Relaxed point defects in ScNi4Ge2 (P42/mnm)

Each is one defect in a periodic cell, named by the atoms that it adds and removes. Nearby atoms may have rearranged, and its site needn't be the most stable one. Unless it was free, the lattice is the bulk crystal's, which may come from another functional.

One interstitial S atom (Ge24Ni48SSc12), relaxed in r2SCAN with the lattice free:
85
Lattice="-7.0552 -7.0552 0 -7.1003 7.1003 0 0 0 -11.2156" pbc="T T T"
Ni -8.16 -4.139 -11.206
Ge -9.046 -1.959 -11.212
Ni -11.225 -1.073 -11.206
Sc -7.06 0.027 -11.204
Ge -5.073 2.014 -11.211
Ni -6.349 -4.505 -9.343
Sc -10.567 -3.48 -9.343
Ni -7.677 -2.395 -9.343
Ge -5.495 -1.525 -9.343
Ni -2.506 -0.657 -9.343
Ni -9.482 -0.59 -9.343
S -13.73 0.457 -9.343
Ni -11.592 0.738 -9.343
Ni -4.617 0.655 -9.343
Ge -8.612 1.592 -9.343
Ge -1.722 1.602 -9.343
Ni -6.432 2.47 -9.343
Sc -10.608 3.579 -9.343
Ni -7.743 4.581 -9.343
Ge -5.485 5.365 -9.343
Ni -8.16 -4.139 -7.48
Ni -5.977 -2.876 -7.458
Ge -9.046 -1.959 -7.474
Ni -11.225 -1.073 -7.48
Ni -4.159 -1.082 -7.455
Sc -7.06 0.027 -7.483
Ni -9.962 1.11 -7.458
Ge -5.073 2.014 -7.475
Ni -8.168 2.928 -7.455
Ge -9.093 5.094 -7.471
Ni -2.91 1.08 -7.432
Ge -12.082 2.105 -7.402
Ni -6.007 4.176 -7.432
Sc -7.151 7.036 -7.059
Ge -8.643 -5.45 -5.565
Ni -6.434 -4.631 -5.598
Sc -10.596 -3.509 -5.599
Ni -7.692 -2.427 -5.607
Ge -12.537 -1.556 -5.565
Ge -5.521 -1.534 -5.595
Ni -9.514 -0.606 -5.607
Ni -2.431 -0.62 -5.588
Ni -4.636 0.635 -5.609
Ni -11.717 0.652 -5.598
Ge -8.621 1.566 -5.595
Ni -6.451 2.451 -5.609
Ni -7.707 4.656 -5.588
Sc -10.58 3.607 -5.546
Ni -8.158 -4.111 -3.735
Ni -5.97 -2.898 -3.735
Ge -9.043 -1.956 -3.735
Ni -11.197 -1.072 -3.735
Ni -4.16 -1.09 -3.735
Sc -7.07 0.017 -3.735
Sc -14.133 0.054 -3.735
Ni -9.985 1.116 -3.735
Ni -2.94 1.103 -3.735
Ge -12.149 2.038 -3.735
Ge -5.097 1.989 -3.735
Ni -8.177 2.927 -3.735
Ni -5.984 4.146 -3.735
Ge -9.062 5.125 -3.735
Ge -8.643 -5.45 -1.906
Ni -6.434 -4.631 -1.872
Sc -10.596 -3.509 -1.872
Ni -7.692 -2.427 -1.864
Ge -12.537 -1.556 -1.906
Ge -5.521 -1.534 -1.875
Ni -9.514 -0.606 -1.864
Ni -2.431 -0.62 -1.883
Ni -4.636 0.635 -1.862
Ni -11.717 0.652 -1.872
Ge -8.621 1.566 -1.875
Ni -6.451 2.451 -1.862
Sc -10.58 3.607 -1.924
Ni -7.707 4.656 -1.883
Sc -7.151 7.036 -0.412
Ge -12.082 2.105 -0.069
Ni -5.977 -2.876 -0.012
Ni -4.159 -1.082 -0.016
Ni -9.962 1.11 -0.012
Ni -2.91 1.08 -0.039
Ni -8.168 2.928 -0.016
Ni -6.007 4.176 -0.039
Ge -9.093 5.094 0
